Relaxed structures: P42/mnm SnO2(100) on Pm-3m KZnF3(110)

3 cells of SnO2(100) on 2 of KZnF3(110), with [01-1] along [1-10]; the film is strained by +2.8% and −2.0% in the plane and −0.2% along its normal. The learned potential PET-MAD placed the film on the substrate, for up to three pairs of terminations. DFT then relaxed up to 6 Å on each side of the interface, with the rest of the substrate held and the rest of the film rigid, and the same atoms of each slab alone.

The interface (42 F, 14 K, 48 O, 24 Sn and 14 Zn atoms), relaxed in r2SCAN+rVV10:
142
Lattice="0 5.7055 0 -8.0688 0 0 0 0 51.84" pbc="T T F"
F -6.051 4.292 6.558
F -2.017 4.292 6.558
K -4.035 5.515 7.634
K -0.001 5.515 7.634
F -4.037 2.564 7.716
F -0.003 2.564 7.716
Zn -6.054 2.871 7.774
Zn -2.019 2.871 7.774
F -6.052 1.279 8.968
F -2.017 1.279 8.968
F -6.055 4.135 9.316
F -2.02 4.135 9.316
F -4.034 0.022 10.563
F 0 0.022 10.563
K -4.035 2.811 10.59
K 0 2.811 10.59
Zn -6.052 5.703 10.559
Zn -2.018 5.703 10.559
F -6.052 1.426 11.995
F -2.017 1.426 11.995
F -6.052 4.279 11.995
F -2.017 4.279 11.995
K -4.034 0 13.421
K 0 0 13.421
Zn -6.052 2.853 13.421
F -4.034 2.853 13.421
Zn -2.017 2.853 13.421
F 0 2.853 13.421
F -6.052 1.426 14.847
F -2.017 1.426 14.847
F -6.052 4.279 14.847
F -2.017 4.279 14.847
Zn -6.052 0 16.274
F -4.034 0 16.274
Zn -2.017 0 16.274
F 0 0 16.274
K -4.034 2.853 16.274
K 0 2.853 16.274
F -6.052 1.426 17.7
F -2.017 1.426 17.7
F -6.052 4.279 17.7
F -2.017 4.279 17.7
K -4.034 0 19.127
K 0 0 19.127
Zn -6.052 2.853 19.127
F -4.034 2.853 19.127
Zn -2.017 2.853 19.127
F 0 2.853 19.127
F -6.052 1.426 20.553
F -2.017 1.426 20.553
F -6.052 4.279 20.553
F -2.017 4.279 20.553
F -8.067 0.015 21.848
K -8.01 2.874 21.943
K -4.076 2.854 21.884
F -4.027 0.014 21.957
Zn -1.999 0.005 21.962
Zn -6.066 5.7 22.028
F -1.845 1.518 23.354
F -6.181 4.263 23.434
F -1.878 4.287 23.435
F -6.177 1.433 23.508
F -4.033 2.819 24.393
K -0.05 0.066 24.525
K -4.023 5.6 24.555
Zn -2.099 2.803 24.857
Zn -5.886 2.735 25.167
F -7.924 2.891 25.617
F -2.384 0.992 26.052
F -5.392 4.405 26.214
O -5.174 1.56 26.605
O -2.396 3.57 26.605
O -7.881 5.523 26.893
Sn -3.342 1.941 27.602
Sn -0.635 3.861 27.642
Sn -6.045 5.701 27.679
O -4.109 0.19 28.48
O -1.423 2.114 28.499
O -6.808 3.903 28.525
O -4.137 3.071 29.078
O -1.466 4.955 29.138
O -6.793 1.121 29.185
Sn -0.638 0.962 29.997
Sn -6.012 2.845 30.031
Sn -3.328 4.771 30.008
O -2.517 0.769 30.9
O -7.892 2.646 30.926
O -5.197 4.561 30.901
O -5.189 1.702 31.479
O -2.516 3.609 31.471
O -7.89 5.504 31.468
Sn -6.018 0.011 32.374
Sn -3.329 1.913 32.374
Sn -0.639 3.814 32.374
O -4.156 0.227 33.294
O -1.467 2.128 33.294
O -6.846 4.03 33.294
O -6.844 1.178 33.827
O -4.155 3.08 33.827
O -1.465 4.981 33.827
Sn -0.638 0.963 34.747
Sn -6.018 2.865 34.747
Sn -3.328 4.767 34.747
O -2.501 0.748 35.664
O -7.88 2.65 35.664
O -5.191 4.552 35.664
O -5.193 1.7 36.202
O -2.503 3.602 36.202
O -7.883 5.503 36.202
Sn -6.018 0.011 37.118
Sn -3.329 1.913 37.118
Sn -0.639 3.814 37.118
O -4.156 0.227 38.038
O -1.467 2.128 38.038
O -6.846 4.03 38.038
O -6.844 1.178 38.571
O -4.155 3.08 38.571
O -1.465 4.981 38.571
Sn -0.638 0.963 39.491
Sn -6.018 2.865 39.491
Sn -3.328 4.767 39.491
O -2.506 0.75 40.394
O -7.885 2.652 40.394
O -5.195 4.554 40.394
O -5.197 1.704 40.954
O -2.507 3.606 40.954
O -7.886 5.507 40.954
Sn -6.014 0.007 41.855
Sn -3.324 1.909 41.855
Sn -0.635 3.811 41.855
O -4.123 0.186 42.734
O -1.434 2.088 42.734
O -6.813 3.99 42.734
O -6.769 1.079 43.398
O -4.079 2.981 43.398
O -1.389 4.883 43.398
Sn -0.673 1.016 44.263
Sn -6.052 2.917 44.263
Sn -3.362 4.819 44.263
O -2.359 0.549 45.274
O -7.738 2.451 45.274
O -5.049 4.353 45.274

The strained slab of P42/mnm SnO2(100) alone (48 O and 24 Sn atoms), relaxed in r2SCAN+rVV10:
72
Lattice="0 5.7055 0 -8.0688 0 0 0 0 32" pbc="T T F"
O -5.059 1.508 6.67
O -2.369 3.41 6.67
O -7.749 5.312 6.67
Sn -6.055 0.064 7.676
Sn -3.365 1.966 7.677
Sn -0.676 3.868 7.677
O -4.08 0.123 8.54
O -1.391 2.026 8.54
O -6.77 3.927 8.54
O -6.811 1.134 9.202
O -4.122 3.036 9.202
O -1.432 4.937 9.203
Sn -0.635 0.957 10.082
Sn -6.014 2.858 10.082
Sn -3.325 4.761 10.082
O -2.507 0.752 10.982
O -7.886 2.654 10.982
O -5.197 4.555 10.982
O -5.195 1.699 11.539
O -2.505 3.601 11.539
O -7.884 5.502 11.539
Sn -6.017 0.008 12.443
Sn -3.327 1.91 12.443
Sn -0.637 3.812 12.443
O -4.154 0.224 13.363
O -1.465 2.126 13.363
O -6.844 4.028 13.363
O -6.843 1.175 13.896
O -4.153 3.077 13.896
O -1.464 4.979 13.896
Sn -0.637 0.96 14.816
Sn -6.016 2.862 14.816
Sn -3.326 4.764 14.816
O -2.499 0.746 15.733
O -7.879 2.647 15.733
O -5.189 4.549 15.733
O -5.191 1.697 16.271
O -2.502 3.599 16.271
O -7.881 5.501 16.271
Sn -6.017 0.008 17.187
Sn -3.327 1.91 17.187
Sn -0.637 3.812 17.187
O -4.154 0.224 18.107
O -1.465 2.126 18.107
O -6.844 4.028 18.107
O -6.843 1.175 18.64
O -4.153 3.077 18.64
O -1.464 4.979 18.64
Sn -0.637 0.96 19.56
Sn -6.016 2.862 19.56
Sn -3.326 4.764 19.56
O -2.504 0.748 20.463
O -7.883 2.649 20.463
O -5.194 4.551 20.463
O -5.195 1.701 21.023
O -2.506 3.603 21.023
O -7.885 5.505 21.023
Sn -6.012 0.004 21.924
Sn -3.323 1.906 21.924
Sn -0.633 3.808 21.924
O -4.122 0.184 22.803
O -1.432 2.086 22.803
O -6.811 3.988 22.803
O -6.767 1.076 23.467
O -4.077 2.978 23.467
O -1.388 4.88 23.467
Sn -0.671 1.013 24.332
Sn -6.05 2.915 24.332
Sn -3.361 4.817 24.332
O -2.358 0.546 25.343
O -7.737 2.448 25.343
O -5.047 4.35 25.343
